Relaxed surfaces of LiNbO3 (R-3c)

Miller indices refer to the conventional cell with roughly a = 5.3 Å, c = 13.9 Å. A slab's termination, or an adsorbate's site, needn't be the most stable one. Unless it was free, the lattice is the bulk crystal's, which may come from another functional.

A (11-26) slab (18 Li, 18 Nb and 54 O atoms), relaxed in r2SCAN+rVV10 with the first 34 atoms held:
90
Lattice="7.508 0 0 -3.5625 8.2189 0 0 0 30.1535" pbc="T T F"
O -2.645 6.989 12.094
Li 2.451 2.69 12.514
Li 6.205 2.69 12.514
O 0.232 6.609 12.935
O 2.451 0.85 13.158
O 1.109 3.948 13.158
Nb 0.574 0.249 13.369
Nb 4.328 0.249 13.369
O 3.986 4.769 13.579
O 2.643 7.867 13.579
O 4.863 2.108 13.802
Li -1.111 6.027 14.223
Li 2.643 6.027 14.223
O 0.232 1.728 14.643
O -1.111 4.187 14.866
O -2.454 7.285 14.866
Nb 0.766 3.586 15.077
Nb 4.52 3.586 15.077
O 2.643 2.985 15.287
O 0.423 8.107 15.287
O 1.3 5.445 15.51
Li 2.643 1.146 15.931
Li 6.397 1.146 15.931
O 4.177 5.065 16.351
O 5.054 2.403 16.575
O 2.834 7.525 16.575
Nb -2.797 6.924 16.785
Nb 0.957 6.924 16.785
O 0.423 3.225 16.995
O -0.92 6.323 16.995
O 1.3 0.564 17.218
Li -0.92 4.483 17.639
Li 2.834 4.483 17.639
O 4.177 0.183 18.06
O -2.864 7.117 7.255
Li 1.803 0.489 7.363
O -0.79 5.018 7.637
O -0.084 7.995 7.88
O 0.805 2.004 8.094
Li 1.91 3.624 8.059
O 2.044 5.72 8.079
Li 5.478 3.824 8.441
Nb 0.198 6.287 8.387
O 3.628 2.945 8.47
Nb 3.702 6.576 8.621
O 3.489 8.106 9.618
O 5.895 2.297 9.694
O 4.692 5.383 9.707
Nb 0.264 1.88 9.81
Nb 3.904 1.973 9.969
O 2.199 1.138 10.212
O -0.086 6.322 10.267
O 0.823 3.672 10.356
Li -0.956 7.773 11.222
O 3.725 3.303 11.28
Li 2.685 7.853 11.327
O 2.466 5.807 11.402
O 4.569 0.559 11.453
Nb 0.733 5.15 11.651
Nb 4.492 5.136 11.704
O -0.009 1.344 11.882
O -1.303 4.512 11.951
O 2.835 2.661 18.202
O 1.54 5.829 18.272
Nb 4.548 2.037 18.45
Nb 0.799 2.023 18.502
O 4.471 6.614 18.7
O 6.574 1.365 18.752
Li 2.792 7.538 18.827
O 5.315 3.87 18.873
Li -1.075 7.618 18.932
O 0.709 3.5 19.797
O 1.618 0.851 19.887
O -0.667 6.035 19.942
Nb 5.136 5.2 20.184
Nb 1.268 5.292 20.344
O 4.347 1.789 20.446
O 3.145 4.876 20.46
O 1.988 7.285 20.535
Nb 5.338 0.597 21.532
Li 3.562 3.349 21.713
O 5.412 4.227 21.683
Nb 1.334 0.885 21.767
O -0.512 1.452 22.075
Li -0.379 3.548 22.095
O 0.727 5.169 22.059
O -1.947 7.397 22.274
O 2.321 2.155 22.516
Li -0.271 6.684 22.79
O 4.395 0.055 22.899
